Relaxed structures from a DFT study of B substituting for Si at the (112)[1-10] symmetric tilt grain boundary in C11b MoSi2

They can include metastable forms and reference structures, such as a clean host or a free molecule. Learned potentials proposed many of the starting structures, and made any amorphous part.

A periodic cell (1 B, 56 Mo and 111 Si atoms), relaxed in r2SCAN with the first 20 atoms held:
168
Lattice="9.056 0 0 4.528 9.0347 0 0 0 28.2001" pbc="T T T"
Mo 1.132 0.516 0
Mo 5.66 0.516 0
Mo 5.66 5.033 0
Mo 10.188 5.033 0
Si 3.396 4.014 1.13
Si 7.924 4.014 1.13
Si 7.924 8.532 1.13
Si 12.452 8.532 1.13
Si 5.66 2.734 1.343
Si 10.188 2.734 1.343
Si 5.66 7.251 1.343
Si 10.188 7.251 1.343
Si 5.66 2.734 26.857
Si 10.188 2.734 26.857
Si 5.66 7.251 26.857
Si 10.188 7.251 26.857
Si 3.396 4.014 27.07
Si 7.924 4.014 27.07
Si 7.924 8.532 27.07
Si 12.452 8.532 27.07
Mo 3.395 1.693 2.21
Mo 7.924 1.693 2.21
Mo 3.396 6.21 2.209
Mo 7.924 6.21 2.209
Si 1.132 0.56 2.762
Si 5.66 0.559 2.758
Si 5.66 5.077 2.76
Si 10.188 5.076 2.759
Si 3.396 3.955 3.567
Si 7.924 3.955 3.567
Si 7.923 8.473 3.568
Si 12.453 8.473 3.568
Mo 5.66 2.821 4.103
Mo 10.188 2.82 4.108
Mo 5.66 7.338 4.106
Mo 10.188 7.338 4.105
Si 3.395 1.701 4.761
Si 7.924 1.701 4.761
Si 3.396 6.218 4.759
Si 7.924 6.218 4.759
Si 1.132 0.552 5.445
Si 5.66 0.552 5.43
Si 5.66 5.07 5.434
Si 10.188 5.068 5.432
Mo 3.394 3.952 6.107
Mo 7.925 3.952 6.107
Mo 7.922 8.472 6.108
Mo 12.453 8.472 6.108
Si 5.66 2.834 6.725
Si 10.188 2.831 6.734
Si 10.188 7.35 6.725
Si 5.66 7.353 6.73
Si 3.394 1.682 7.423
Si 7.925 1.682 7.423
Si 3.397 6.205 7.421
Si 7.923 6.205 7.421
Mo 5.66 0.563 8.031
Mo 5.66 5.081 8.034
Mo 10.188 5.079 8.036
Mo 1.131 0.563 8.066
Si 3.395 3.965 8.717
Si 7.925 3.965 8.717
Si 7.919 8.486 8.728
Si 12.456 8.486 8.728
Si 5.659 2.82 9.385
Si 10.187 2.794 9.408
Si 5.659 7.35 9.385
Si 10.187 7.332 9.378
Mo 3.394 1.695 10.043
Mo 7.925 1.695 10.043
Mo 3.395 6.215 10.03
Mo 7.924 6.215 10.03
Si 5.659 0.552 10.559
Si 5.66 5.107 10.585
Si 10.187 5.069 10.564
Si 1.131 0.571 10.723
Si 3.398 3.951 11.376
Si 7.92 3.951 11.376
Si 7.894 8.485 11.407
Si 12.48 8.485 11.407
Mo 5.659 2.814 11.913
Mo 10.187 7.336 11.912
Mo 10.187 2.832 11.985
Mo 5.659 7.312 11.979
Si 3.371 1.745 12.748
Si 7.947 1.745 12.748
Si 3.378 6.269 12.755
Si 7.941 6.269 12.755
Si 5.659 0.503 12.971
Si 5.659 5.005 12.975
Si 10.187 5.033 12.977
Si 1.131 1.205 14.1
Mo 3.383 3.99 14.1
Mo 7.935 3.99 14.1
B 5.659 8.157 14.1
Mo 7.881 8.456 14.1
Mo 12.493 8.456 14.1
Si 5.659 0.503 15.229
Si 5.659 5.005 15.225
Si 10.187 5.033 15.223
Si 3.378 6.269 15.445
Si 7.941 6.269 15.445
Si 3.371 1.745 15.451
Si 7.947 1.745 15.451
Mo 10.187 2.832 16.215
Mo 5.659 7.312 16.221
Mo 5.659 2.814 16.287
Mo 10.187 7.336 16.288
Si 3.399 3.951 16.825
Si 7.92 3.951 16.825
Si 7.894 8.485 16.794
Si 12.48 8.485 16.793
Si 1.131 0.571 17.477
Si 5.66 0.552 17.641
Si 5.66 5.107 17.616
Si 10.188 5.069 17.636
Mo 3.394 1.695 18.157
Mo 7.925 1.695 18.157
Mo 3.395 6.215 18.17
Mo 7.924 6.215 18.17
Si 5.659 2.82 18.815
Si 10.187 2.793 18.792
Si 5.66 7.349 18.815
Si 10.188 7.332 18.822
Si 3.395 3.965 19.483
Si 7.925 3.965 19.483
Si 7.919 8.486 19.472
Si 12.456 8.486 19.472
Mo 1.132 0.563 20.134
Mo 5.66 0.563 20.169
Mo 5.66 5.081 20.166
Mo 10.188 5.079 20.163
Si 3.394 1.683 20.777
Si 7.926 1.683 20.776
Si 3.397 6.205 20.779
Si 7.923 6.205 20.779
Si 5.66 2.833 21.475
Si 10.188 2.831 21.466
Si 10.188 7.35 21.475
Si 5.66 7.353 21.47
Mo 3.394 3.952 22.093
Mo 7.925 3.952 22.093
Mo 7.922 8.472 22.092
Mo 12.453 8.472 22.092
Si 1.132 0.552 22.755
Si 5.66 0.552 22.77
Si 5.66 5.07 22.766
Si 10.188 5.068 22.768
Si 3.395 1.701 23.439
Si 7.924 1.701 23.439
Si 3.396 6.218 23.441
Si 7.924 6.218 23.441
Mo 5.66 2.821 24.097
Mo 10.188 2.82 24.092
Mo 5.66 7.338 24.094
Mo 10.188 7.338 24.095
Si 3.396 3.955 24.633
Si 7.924 3.955 24.633
Si 7.923 8.473 24.632
Si 12.453 8.473 24.632
Si 1.132 0.56 25.438
Si 5.66 0.559 25.442
Si 5.66 5.077 25.44
Si 10.188 5.076 25.441
Mo 3.395 1.693 25.99
Mo 7.924 1.693 25.99
Mo 3.396 6.21 25.99
Mo 7.924 6.21 25.99

A periodic cell (1 B, 56 Mo and 111 Si atoms), relaxed in r2SCAN with the first 20 atoms held:
168
Lattice="9.056 0 0 4.528 9.0347 0 0 0 28.2001" pbc="T T T"
Mo 1.132 0.516 0
Mo 5.66 0.516 0
Mo 5.66 5.033 0
Mo 10.188 5.033 0
Si 3.396 4.014 1.13
Si 7.924 4.014 1.13
Si 7.924 8.532 1.13
Si 12.452 8.532 1.13
Si 5.66 2.734 1.343
Si 10.188 2.734 1.343
Si 5.66 7.251 1.343
Si 10.188 7.251 1.343
Si 5.66 2.734 26.857
Si 10.188 2.734 26.857
Si 5.66 7.251 26.857
Si 10.188 7.251 26.857
Si 3.396 4.014 27.07
Si 7.924 4.014 27.07
Si 7.924 8.532 27.07
Si 12.452 8.532 27.07
Mo 3.396 1.693 2.204
Mo 7.924 1.693 2.204
Mo 3.396 6.211 2.204
Mo 7.924 6.211 2.204
Si 1.132 0.559 2.757
Si 5.66 0.559 2.753
Si 5.66 5.078 2.755
Si 10.188 5.076 2.753
Si 3.396 3.957 3.561
Si 7.924 3.957 3.561
Si 7.923 8.474 3.561
Si 12.453 8.474 3.561
Mo 5.66 2.822 4.095
Mo 10.188 2.82 4.099
Mo 5.66 7.34 4.098
Mo 10.188 7.339 4.096
Si 3.395 1.701 4.753
Si 7.924 1.701 4.753
Si 3.396 6.219 4.752
Si 7.923 6.219 4.752
Si 1.131 0.554 5.436
Si 5.66 0.553 5.42
Si 5.66 5.072 5.423
Si 10.187 5.068 5.419
Mo 3.394 3.952 6.094
Mo 7.925 3.952 6.094
Mo 7.922 8.473 6.096
Mo 12.453 8.473 6.096
Si 5.659 2.836 6.716
Si 10.187 2.829 6.723
Si 10.187 7.348 6.713
Si 5.659 7.355 6.73
Si 3.392 1.683 7.412
Si 7.927 1.683 7.412
Si 3.4 6.205 7.409
Si 7.919 6.205 7.409
Mo 5.659 0.565 8.017
Mo 5.659 5.082 8.017
Mo 10.187 5.083 8.011
Mo 1.131 0.563 8.064
Si 3.39 3.961 8.699
Si 7.928 3.961 8.699
Si 7.917 8.483 8.703
Si 12.457 8.483 8.704
Si 5.659 2.815 9.363
Si 10.187 2.778 9.376
Si 10.187 7.334 9.362
Si 5.659 7.412 9.422
Mo 3.377 1.685 10.022
Mo 7.942 1.685 10.022
Mo 3.394 6.213 10.009
Mo 7.925 6.213 10.009
Si 5.659 0.558 10.544
B 1.132 0.756 10.496
Si 5.659 5.087 10.536
Si 10.187 5.073 10.536
Si 7.877 8.488 11.334
Si 12.497 8.488 11.334
Si 3.396 3.956 11.352
Si 7.922 3.956 11.352
Mo 5.659 2.817 11.896
Mo 10.187 2.819 11.882
Mo 5.659 7.304 11.903
Mo 10.187 7.34 11.896
Si 3.392 6.3 12.745
Si 7.926 6.3 12.745
Si 1.131 0.507 12.761
Si 3.397 1.778 12.751
Si 7.921 1.778 12.751
Si 5.659 0.496 12.957
Si 5.659 5.016 12.959
Si 10.187 5.019 12.955
Mo 3.391 3.992 14.094
Mo 7.925 3.992 14.094
Mo 7.926 8.512 14.094
Mo 12.447 8.512 14.095
Si 1.131 0.479 15.112
Si 5.659 0.491 15.218
Si 5.659 5.01 15.218
Si 10.187 5.011 15.216
Si 3.385 1.768 15.421
Si 7.933 1.768 15.421
Si 3.395 6.295 15.425
Si 7.923 6.295 15.425
Mo 5.659 2.815 16.288
Mo 10.187 2.813 16.276
Mo 5.659 7.338 16.278
Mo 10.187 7.332 16.29
Si 3.395 3.949 16.829
Si 7.923 3.949 16.829
Si 7.921 8.471 16.825
Si 12.453 8.471 16.824
Si 1.131 0.557 17.599
Si 5.659 0.554 17.641
Si 5.659 5.076 17.64
Si 10.187 5.07 17.64
Mo 3.394 1.69 18.177
Mo 7.924 1.69 18.177
Mo 3.395 6.207 18.179
Mo 7.923 6.207 18.179
Si 5.659 2.811 18.828
Si 10.187 2.806 18.822
Si 5.659 7.334 18.821
Si 10.187 7.328 18.83
Si 3.395 3.96 19.497
Si 7.924 3.96 19.497
Si 7.921 8.478 19.494
Si 12.453 8.478 19.494
Mo 1.131 0.559 20.169
Mo 5.659 0.559 20.177
Mo 5.659 5.077 20.177
Mo 10.187 5.076 20.176
Si 3.394 1.68 20.788
Si 7.924 1.68 20.788
Si 3.396 6.199 20.79
Si 7.923 6.199 20.79
Si 5.659 2.829 21.485
Si 10.187 2.828 21.483
Si 5.659 7.347 21.483
Si 10.187 7.346 21.485
Mo 3.395 3.95 22.103
Mo 7.924 3.95 22.103
Mo 7.923 8.467 22.102
Mo 12.451 8.467 22.102
Si 1.131 0.549 22.774
Si 5.66 0.549 22.778
Si 5.66 5.066 22.777
Si 10.188 5.066 22.778
Si 3.395 1.698 23.448
Si 7.924 1.698 23.448
Si 3.396 6.216 23.448
Si 7.924 6.216 23.448
Mo 5.66 2.819 24.102
Mo 10.188 2.818 24.102
Mo 5.66 7.336 24.102
Mo 10.188 7.336 24.102
Si 3.396 3.954 24.639
Si 7.924 3.954 24.639
Si 7.923 8.472 24.638
Si 12.452 8.472 24.638
Si 1.132 0.558 25.447
Si 5.66 0.558 25.448
Si 5.66 5.075 25.448
Si 10.188 5.075 25.447
Mo 3.396 1.692 25.994
Mo 7.924 1.692 25.994
Mo 3.396 6.209 25.995
Mo 7.924 6.209 25.995

A periodic cell (1 B, 56 Mo and 111 Si atoms), relaxed in r2SCAN with the first 20 atoms held:
168
Lattice="9.056 0 0 4.528 9.0347 0 0 0 28.2001" pbc="T T T"
Mo 1.132 0.516 0
Mo 5.66 0.516 0
Mo 5.66 5.033 0
Mo 10.188 5.033 0
Si 3.396 4.014 1.13
Si 7.924 4.014 1.13
Si 7.924 8.532 1.13
Si 12.452 8.532 1.13
Si 5.66 2.734 1.343
Si 10.188 2.734 1.343
Si 5.66 7.251 1.343
Si 10.188 7.251 1.343
Si 5.66 2.734 26.857
Si 10.188 2.734 26.857
Si 5.66 7.251 26.857
Si 10.188 7.251 26.857
Si 3.396 4.014 27.07
Si 7.924 4.014 27.07
Si 7.924 8.532 27.07
Si 12.452 8.532 27.07
Mo 3.397 1.695 2.209
Mo 7.924 1.695 2.209
Mo 3.397 6.212 2.208
Mo 7.925 6.212 2.208
Si 1.133 0.563 2.76
Si 5.661 0.563 2.763
Si 5.661 5.08 2.76
Si 10.189 5.081 2.762
Si 3.397 3.961 3.567
Si 7.925 3.961 3.566
Si 7.926 8.478 3.568
Si 12.452 8.479 3.568
Mo 5.661 2.826 4.107
Mo 10.189 2.827 4.104
Mo 5.661 7.345 4.103
Mo 10.189 7.345 4.106
Si 3.398 1.707 4.76
Si 7.925 1.707 4.761
Si 3.397 6.226 4.76
Si 7.926 6.225 4.76
Si 1.133 0.56 5.433
Si 5.662 0.561 5.447
Si 5.662 5.077 5.428
Si 10.19 5.079 5.435
Mo 3.397 3.962 6.107
Mo 7.926 3.962 6.106
Mo 7.928 8.481 6.107
Mo 12.451 8.482 6.109
Si 5.663 2.839 6.729
Si 10.189 2.842 6.728
Si 5.662 7.361 6.725
Si 10.19 7.362 6.734
Si 3.401 1.691 7.421
Si 7.925 1.694 7.426
Si 3.397 6.217 7.42
Si 7.926 6.216 7.421
Mo 1.136 0.577 8.032
Mo 5.659 5.093 8.023
Mo 10.192 5.093 8.041
Mo 5.661 0.575 8.067
Si 3.4 3.975 8.715
Si 7.925 3.978 8.716
Si 7.932 8.495 8.729
Si 12.449 8.5 8.734
Si 5.667 2.817 9.38
Si 10.194 2.827 9.393
Si 5.658 7.343 9.378
Si 10.187 7.366 9.405
Mo 3.39 1.709 10.049
Mo 7.938 1.714 10.036
Mo 3.397 6.222 10.033
Mo 7.921 6.226 10.024
Si 1.149 0.569 10.564
Si 5.662 5.082 10.555
Si 10.189 5.128 10.585
Si 5.674 0.596 10.748
Si 3.388 3.953 11.367
Si 7.954 3.965 11.381
Si 7.944 8.476 11.418
Si 12.396 8.489 11.416
Mo 5.673 2.907 11.9
Mo 5.655 7.349 11.913
Mo 10.182 7.311 11.934
Mo 10.186 2.814 11.988
Si 3.747 1.602 12.683
Si 7.759 1.737 12.771
Si 3.376 6.287 12.766
Si 7.911 6.324 12.778
Si 0.942 0.497 12.944
Si 10.14 5.042 12.979
Si 5.662 5.062 12.967
B 2.114 1.896 14.064
Mo 3.348 3.925 14.106
Mo 7.888 3.987 14.114
Mo 7.801 8.532 14.13
Mo 12.504 8.479 14.124
Si 5.642 0.385 14.597
Si 0.985 0.457 15.229
Si 5.651 5.014 15.218
Si 10.142 5.025 15.21
Si 7.82 1.74 15.407
Si 3.385 6.268 15.422
Si 7.89 6.299 15.415
Si 3.58 1.657 15.568
Mo 5.659 2.821 16.247
Mo 10.192 2.795 16.21
Mo 10.174 7.332 16.241
Mo 5.65 7.317 16.299
Si 3.388 3.945 16.834
Si 7.941 3.942 16.816
Si 7.921 8.448 16.816
Si 12.419 8.463 16.809
Si 5.665 0.553 17.492
Si 1.132 0.549 17.631
Si 5.661 5.06 17.633
Si 10.181 5.092 17.619
Mo 3.39 1.685 18.157
Mo 7.926 1.692 18.156
Mo 3.388 6.197 18.163
Mo 7.92 6.199 18.175
Si 5.661 2.791 18.802
Si 10.189 2.804 18.809
Si 5.654 7.321 18.827
Si 10.182 7.341 18.792
Si 3.395 3.954 19.489
Si 7.92 3.955 19.484
Si 7.926 8.473 19.482
Si 12.444 8.478 19.477
Mo 5.657 0.555 20.137
Mo 1.13 0.558 20.163
Mo 5.655 5.071 20.165
Mo 10.187 5.074 20.157
Si 3.397 1.673 20.785
Si 7.919 1.677 20.773
Si 3.392 6.196 20.78
Si 7.923 6.195 20.78
Si 5.659 2.823 21.47
Si 10.185 2.827 21.474
Si 5.658 7.343 21.477
Si 10.186 7.346 21.467
Mo 3.395 3.947 22.091
Mo 7.921 3.947 22.091
Mo 7.923 8.465 22.091
Mo 12.449 8.466 22.089
Si 1.13 0.546 22.769
Si 5.659 0.546 22.756
Si 5.658 5.062 22.77
Si 10.186 5.064 22.766
Si 3.395 1.696 23.441
Si 7.922 1.696 23.439
Si 3.394 6.214 23.44
Si 7.923 6.214 23.441
Mo 5.659 2.817 24.091
Mo 10.187 2.817 24.093
Mo 5.659 7.335 24.094
Mo 10.187 7.335 24.092
Si 3.395 3.953 24.633
Si 7.923 3.952 24.633
Si 7.923 8.469 24.633
Si 12.45 8.47 24.632
Si 1.131 0.557 25.443
Si 5.659 0.557 25.44
Si 5.659 5.074 25.442
Si 10.187 5.075 25.441
Mo 3.396 1.691 25.989
Mo 7.923 1.691 25.988
Mo 3.395 6.208 25.989
Mo 7.923 6.208 25.989

A periodic cell (56 Mo and 112 Si atoms), relaxed in r2SCAN with the first 20 atoms held:
168
Lattice="9.056 0 0 4.528 9.0347 0 0 0 28.2001" pbc="T T T"
Mo 1.132 0.516 0
Mo 5.66 0.516 0
Mo 5.66 5.033 0
Mo 10.188 5.033 0
Si 3.396 4.014 1.13
Si 7.924 4.014 1.13
Si 7.924 8.532 1.13
Si 12.452 8.532 1.13
Si 5.66 2.734 1.343
Si 10.188 2.734 1.343
Si 5.66 7.251 1.343
Si 10.188 7.251 1.343
Si 5.66 2.734 26.857
Si 10.188 2.734 26.857
Si 5.66 7.251 26.857
Si 10.188 7.251 26.857
Si 3.396 4.014 27.07
Si 7.924 4.014 27.07
Si 7.924 8.532 27.07
Si 12.452 8.532 27.07
Mo 3.392 1.695 2.202
Mo 7.919 1.695 2.201
Mo 3.391 6.212 2.202
Mo 7.919 6.212 2.201
Si 1.127 0.562 2.748
Si 5.655 0.561 2.75
Si 5.655 5.078 2.748
Si 10.183 5.079 2.75
Si 3.389 3.96 3.558
Si 7.917 3.96 3.556
Si 7.917 8.478 3.556
Si 12.444 8.477 3.558
Mo 5.653 2.825 4.093
Mo 10.18 2.825 4.092
Mo 5.652 7.343 4.091
Mo 10.18 7.343 4.092
Si 3.387 1.706 4.748
Si 7.915 1.705 4.745
Si 3.387 6.223 4.746
Si 7.916 6.225 4.745
Si 1.123 0.558 5.414
Si 5.65 0.557 5.419
Si 5.649 5.075 5.411
Si 10.178 5.076 5.417
Mo 3.385 3.961 6.091
Mo 7.912 3.96 6.087
Mo 7.914 8.479 6.087
Mo 12.44 8.478 6.091
Si 5.647 2.838 6.705
Si 10.177 2.84 6.705
Si 5.647 7.358 6.703
Si 10.176 7.357 6.71
Si 3.388 1.697 7.419
Si 7.911 1.692 7.398
Si 3.38 6.212 7.401
Si 7.909 6.211 7.396
Mo 1.117 0.573 8.011
Mo 5.648 0.568 8.028
Mo 5.643 5.093 8.005
Mo 10.173 5.093 8.018
Si 3.382 3.979 8.705
Si 7.908 3.974 8.686
Si 7.913 8.491 8.68
Si 12.438 8.495 8.703
Si 5.646 2.83 9.345
Si 10.183 2.835 9.35
Si 5.629 7.342 9.352
Si 10.164 7.352 9.375
Mo 3.378 1.701 10.002
Mo 7.91 1.709 9.999
Mo 3.369 6.221 10.023
Mo 7.897 6.227 10.001
Si 1.139 0.594 10.534
Si 5.624 5.087 10.537
Si 5.722 0.581 10.59
Si 10.169 5.133 10.568
Si 7.908 3.978 11.345
Si 7.822 8.424 11.301
Si 3.363 3.903 11.384
Si 12.371 8.48 11.392
Mo 10.1 2.847 11.903
Mo 5.672 2.902 11.864
Mo 5.625 7.334 11.891
Mo 10.142 7.368 11.931
Si 4.526 0.935 12.636
Si 7.752 1.77 12.765
Si 3.342 6.297 12.754
Si 7.883 6.314 12.779
Si 0.804 0.457 12.88
Si 5.635 5.045 12.964
Si 10.126 5.058 12.97
Si 2.285 1.923 13.867
Mo 3.416 4.044 14.143
Mo 7.905 3.994 14.115
Mo 12.482 8.476 14.145
Mo 7.845 8.501 14.177
Si 5.702 0.381 14.841
Si 0.982 0.421 15.222
Si 5.677 5.018 15.234
Si 10.191 5.023 15.219
Si 7.86 1.754 15.427
Si 3.401 6.281 15.459
Si 7.915 6.276 15.455
Si 3.646 1.641 15.697
Mo 10.216 2.792 16.242
Mo 5.698 2.82 16.29
Mo 5.669 7.316 16.328
Mo 10.189 7.331 16.284
Si 7.968 3.942 16.842
Si 12.446 8.459 16.848
Si 3.413 3.956 16.859
Si 7.934 8.427 16.873
Si 1.149 0.548 17.648
Si 5.691 0.545 17.557
Si 10.204 5.077 17.643
Si 5.681 5.058 17.658
Mo 3.412 1.683 18.2
Mo 7.945 1.688 18.183
Mo 3.406 6.196 18.193
Mo 7.941 6.194 18.198
Si 5.684 2.794 18.839
Si 10.205 2.799 18.837
Si 10.201 7.332 18.829
Si 5.67 7.319 18.855
Si 3.412 3.953 19.516
Si 7.938 3.951 19.51
Si 7.941 8.469 19.516
Si 12.462 8.474 19.506
Mo 1.146 0.555 20.185
Mo 5.672 0.552 20.167
Mo 5.671 5.069 20.187
Mo 10.202 5.07 20.179
Si 3.412 1.67 20.817
Si 7.934 1.674 20.795
Si 3.407 6.192 20.804
Si 7.937 6.189 20.804
Si 5.672 2.822 21.493
Si 10.198 2.825 21.494
Si 5.671 7.341 21.498
Si 10.199 7.342 21.49
Mo 3.406 3.945 22.111
Mo 7.934 3.944 22.109
Mo 7.934 8.462 22.111
Mo 12.461 8.463 22.108
Si 1.14 0.544 22.787
Si 5.67 0.543 22.778
Si 5.67 5.06 22.789
Si 10.197 5.061 22.785
Si 3.404 1.694 23.458
Si 7.932 1.694 23.454
Si 3.403 6.213 23.455
Si 7.933 6.211 23.456
Mo 5.667 2.815 24.105
Mo 10.195 2.815 24.107
Mo 5.667 7.333 24.108
Mo 10.195 7.333 24.106
Si 3.402 3.951 24.644
Si 7.931 3.95 24.643
Si 7.931 8.468 24.644
Si 12.458 8.468 24.642
Si 1.137 0.555 25.454
Si 5.665 0.555 25.452
Si 5.665 5.072 25.454
Si 10.193 5.073 25.453
Mo 3.401 1.69 25.997
Mo 7.928 1.69 25.996
Mo 3.401 6.207 25.997
Mo 7.929 6.207 25.997

A periodic cell (1 B, 56 Mo and 111 Si atoms), relaxed in r2SCAN with the first 20 atoms held:
168
Lattice="9.056 0 0 4.528 9.0347 0 0 0 28.2001" pbc="T T T"
Mo 1.132 0.516 0
Mo 5.66 0.516 0
Mo 5.66 5.033 0
Mo 10.188 5.033 0
Si 3.396 4.014 1.13
Si 7.924 4.014 1.13
Si 7.924 8.532 1.13
Si 12.452 8.532 1.13
Si 5.66 2.734 1.343
Si 10.188 2.734 1.343
Si 5.66 7.251 1.343
Si 10.188 7.251 1.343
Si 5.66 2.734 26.857
Si 10.188 2.734 26.857
Si 5.66 7.251 26.857
Si 10.188 7.251 26.857
Si 3.396 4.014 27.07
Si 7.924 4.014 27.07
Si 7.924 8.532 27.07
Si 12.452 8.532 27.07
Mo 3.396 1.693 2.201
Mo 7.924 1.692 2.201
Mo 3.396 6.209 2.201
Mo 7.924 6.21 2.201
Si 1.132 0.557 2.749
Si 5.66 0.557 2.749
Si 5.66 5.075 2.749
Si 10.188 5.075 2.749
Si 3.396 3.955 3.561
Si 7.924 3.955 3.558
Si 7.924 8.472 3.557
Si 12.452 8.471 3.558
Mo 5.66 2.818 4.09
Mo 10.187 2.818 4.09
Mo 5.66 7.336 4.091
Mo 10.188 7.336 4.091
Si 3.396 1.698 4.747
Si 7.924 1.698 4.746
Si 3.396 6.215 4.748
Si 7.924 6.216 4.747
Si 1.132 0.548 5.415
Si 5.659 0.548 5.415
Si 5.659 5.066 5.417
Si 10.189 5.066 5.417
Mo 3.396 3.95 6.09
Mo 7.924 3.95 6.088
Mo 7.924 8.468 6.088
Mo 12.452 8.467 6.089
Si 5.657 2.829 6.707
Si 10.19 2.829 6.707
Si 5.658 7.344 6.708
Si 10.189 7.344 6.708
Si 3.396 1.688 7.406
Si 7.924 1.681 7.399
Si 3.396 6.193 7.405
Si 7.924 6.197 7.404
Mo 1.133 0.557 8.011
Mo 5.658 0.557 8.011
Mo 5.658 5.074 8.012
Mo 10.189 5.074 8.012
Si 7.923 3.968 8.7
Si 7.923 8.472 8.687
Si 12.451 8.469 8.697
Si 3.396 3.968 8.751
Si 5.668 2.811 9.347
Si 10.179 2.811 9.347
Si 5.665 7.319 9.366
Si 10.181 7.319 9.366
Mo 3.395 1.719 10.01
Mo 7.923 1.693 10.007
Mo 3.395 6.201 10.006
Mo 7.923 6.208 10.011
Si 1.135 0.558 10.541
Si 5.656 0.558 10.541
Si 5.59 5.046 10.557
Si 10.258 5.046 10.557
B 3.394 3.793 11.111
Si 7.923 3.963 11.36
Si 7.923 8.477 11.362
Si 12.451 8.468 11.357
Mo 5.628 2.831 11.879
Mo 10.219 2.832 11.879
Mo 5.658 7.338 11.9
Mo 10.188 7.338 11.9
Si 7.923 1.788 12.738
Si 3.395 1.859 12.711
Si 3.395 6.281 12.744
Si 7.923 6.285 12.745
Si 1.154 0.512 12.956
Si 5.636 0.512 12.956
Si 5.606 5.009 12.957
Si 10.24 5.009 12.957
Mo 3.395 4.014 14.129
Mo 7.922 3.999 14.097
Mo 7.922 8.516 14.095
Mo 12.45 8.52 14.091
Si 1.127 0.501 15.217
Si 5.662 0.502 15.217
Si 5.671 5.019 15.221
Si 10.174 5.019 15.221
Si 3.395 1.783 15.418
Si 7.923 1.783 15.431
Si 3.395 6.304 15.432
Si 7.923 6.303 15.426
Mo 5.663 2.823 16.297
Mo 10.183 2.823 16.297
Mo 5.66 7.343 16.296
Mo 10.186 7.343 16.296
Si 3.395 3.965 16.818
Si 7.923 3.959 16.839
Si 7.923 8.479 16.835
Si 12.451 8.477 16.836
Si 1.132 0.563 17.645
Si 5.659 0.563 17.645
Si 5.656 5.079 17.647
Si 10.191 5.079 17.647
Mo 3.395 1.698 18.187
Mo 7.923 1.696 18.191
Mo 3.395 6.216 18.193
Mo 7.923 6.215 18.188
Si 5.659 2.817 18.836
Si 10.188 2.817 18.836
Si 5.66 7.335 18.836
Si 10.187 7.335 18.836
Si 3.396 3.968 19.501
Si 7.923 3.967 19.504
Si 7.923 8.485 19.503
Si 12.451 8.484 19.504
Mo 1.132 0.565 20.185
Mo 5.659 0.565 20.185
Mo 5.66 5.082 20.185
Mo 10.187 5.082 20.185
Si 3.396 1.687 20.796
Si 7.924 1.687 20.797
Si 3.396 6.204 20.797
Si 7.924 6.204 20.796
Si 5.659 2.834 21.491
Si 10.188 2.834 21.491
Si 5.66 7.351 21.491
Si 10.188 7.351 21.491
Mo 3.396 3.954 22.109
Mo 7.924 3.954 22.11
Mo 7.924 8.472 22.109
Mo 12.452 8.472 22.11
Si 1.132 0.553 22.784
Si 5.66 0.553 22.784
Si 5.66 5.07 22.784
Si 10.188 5.07 22.784
Si 3.396 1.702 23.453
Si 7.924 1.702 23.453
Si 3.396 6.219 23.453
Si 7.924 6.219 23.453
Mo 5.66 2.821 24.107
Mo 10.188 2.821 24.107
Mo 5.66 7.339 24.107
Mo 10.188 7.339 24.107
Si 3.396 3.957 24.642
Si 7.924 3.957 24.642
Si 7.924 8.474 24.642
Si 12.452 8.474 24.642
Si 1.132 0.559 25.451
Si 5.66 0.559 25.451
Si 5.66 5.076 25.451
Si 10.188 5.076 25.451
Mo 3.396 1.693 25.998
Mo 7.924 1.693 25.998
Mo 3.396 6.211 25.998
Mo 7.924 6.211 25.998
